Trigonal Cr2CP2 from first principles

This crystal was derived from V2CAs2 (R-3m; itself a constructed crystal) by replacing As by P, then replacing V by Cr.

Method
We optimised the atoms and lattice with plane-wave rVV10 in our DFT code, keeping the symmetry. For comparison we relaxed it with the hybrid HSE06+D3(BJ) (our DFT code) and r2SCAN+D3(BJ) (VASP).

Computing times, on virtual CPUs of a shared AMD EPYC server
Method | k-points | One run
rVV10 (our DFT code) | 15×15×5 | 44 s on 1 CPU
r2SCAN+D3(BJ) (VASP) | 15×15×5 | not given
HSE06+D3(BJ) (our DFT code) | 12×12×4 | 56 s on 2 CPUs
RPA@r2SCAN (VASP) | n/a | not given
PBEsol+DMFT (w2dynamics) | 14×14×14 | not given
One run is the wall time to compute the 5-atom cell from scratch, at fixed geometry with those k-points, plus any analysis of its bands, orbitals and charges, which differs between methods. The RPA's time for a cell covers about twenty starts of its program, on the primitive cell and several k-meshes, which count as one run. DMFT's k-points and times are for primitive cells, which can have fewer atoms, and one run covers its bands and all the iterations of its loop.

The properties listed below are for a state with no moment on Cr. The formation energy's elemental references include diamond-cubic C and orthorhombic P. HSE06+D3(BJ) (our DFT code): In tests on layered crystals, this functional made a layer's own lattice about 1% too small, and put the layers about 3% too close. HSE06+D3(BJ) tends to make a metal's bands too wide and its moments too large, so a GGA is often nearer to measurement. The density of states is a broadened average over interpolated bands, and can be 20% or more from the value at the Fermi level itself. The geometry comes from the rVV10 functional, which tends to make lattice constants too large, by up to about 3%.

Structure
{"space_group": "R-3m (No. 166, hexagonal axes)", "abc_angstrom": [3.013, 3.013, 21.606], "angles": [90, 90, 120], "sites": [["C", "3a", 0, 0, 0], ["Cr", "6c", 0, 0, 0.3808], ["P", "6c", 0, 0, 0.207]]}

Stability
At 0 K, rVV10 finds no imaginary vibration at the zone centre. The RPA's numerical error is about 5 meV per atom in a crystal with a clear gap and 15 in one without, or at times three times that, so it doesn't resolve smaller differences. Its formation energies count from magnetic elements whose own energies can be 0.1 to 0.2 eV per atom off. In RPA@r2SCAN (VASP), at the rVV10 geometry and so with some strain energy, this crystal's formation energy from the elements is −0.103 eV/atom.

Properties
Formation energy (eV/atom): rVV10 gives −0.029, HSE06+D3(BJ) gives 0.210, r2SCAN+D3(BJ) gives −0.028
Volume per atom (Å³): rVV10 gives 11.32, HSE06+D3(BJ) gives 10.18, r2SCAN+D3(BJ) gives 10.75
Bulk modulus (GPa): rVV10 gives 174, HSE06+D3(BJ) gives 256
Density of states at E_F (states/eV per atom): rVV10 gives 0.88, HSE06+D3(BJ) gives 0.54, r2SCAN+D3(BJ) gives 0.82

It has no band gap in rVV10, and the states at the Fermi level are mainly Cr d. It has none in HSE06+D3(BJ) either. Local-orbital vdW-DF-cx in the program SIESTA disagrees on the formation energy, giving −0.202 eV/atom. Dynamical mean-field theory (PBEsol+DMFT in w2dynamics; U = 4.5 eV and J = 0.7 eV on Cr d; a static U of 2 eV on P p) describes the paramagnet at 600 K. Such results depend on U and J, and some true Mott insulators stay metals. The paramagnet is a Fermi liquid. It has a mass enhancement of 1.4 and no large unscreened d moment.